Relaxed surfaces of SnCa3Se4 (R-3m)

Miller indices refer to the conventional cell with roughly a = 4.2 Å, c = 41.0 Å. A slab's termination, or an adsorbate's site, needn't be the most stable one. Unless it was free, the lattice is the bulk crystal's, which may come from another functional.

A (01-18) slab (18 Ca, 24 Se and 6 Sn atoms), relaxed in r2SCAN+rVV10 with the first 16 atoms held:
48
Lattice="4.1926 0 0 0 16.862 0 0 0 29.9763" pbc="T T F"
Se 0 0.094 13.455
Sn 2.096 2.268 13.502
Se 0 4.442 13.548
Ca 2.096 6.525 13.531
Se 0 8.611 13.516
Ca 2.096 10.699 13.502
Se 0 12.786 13.488
Ca 2.096 14.873 13.473
Ca 0 12.788 16.445
Se 2.096 14.871 16.428
Sn 0 0.183 16.474
Se 2.096 2.357 16.521
Ca 0 4.44 16.504
Se 2.096 6.527 16.489
Ca 0 8.614 16.474
Se 2.096 10.701 16.46
Se 0 0.07 7.491
Se 0 12.788 7.534
Ca 2.096 2.146 7.605
Se 0 4.214 7.559
Sn 2.096 6.557 7.631
Se 0 8.668 7.599
Ca 2.096 14.866 7.639
Ca 2.096 10.741 7.689
Sn 0 4.258 10.359
Se 2.096 6.543 10.416
Ca 0 0.067 10.478
Se 2.096 2.148 10.477
Ca 0 8.625 10.518
Ca 0 12.783 10.522
Se 2.096 14.86 10.527
Se 2.096 10.705 10.571
Se 0 4.453 19.449
Se 0 8.608 19.406
Se 0 0.303 19.499
Ca 2.096 2.383 19.498
Ca 2.096 6.53 19.454
Ca 2.096 10.688 19.459
Se 0 12.77 19.56
Sn 2.096 15.055 19.617
Ca 0 4.446 22.337
Ca 0 8.571 22.287
Sn 0 12.756 22.346
Ca 0 0.305 22.371
Se 2.096 6.524 22.442
Se 2.096 10.645 22.378
Se 2.096 15.098 22.418
Se 2.096 2.381 22.485
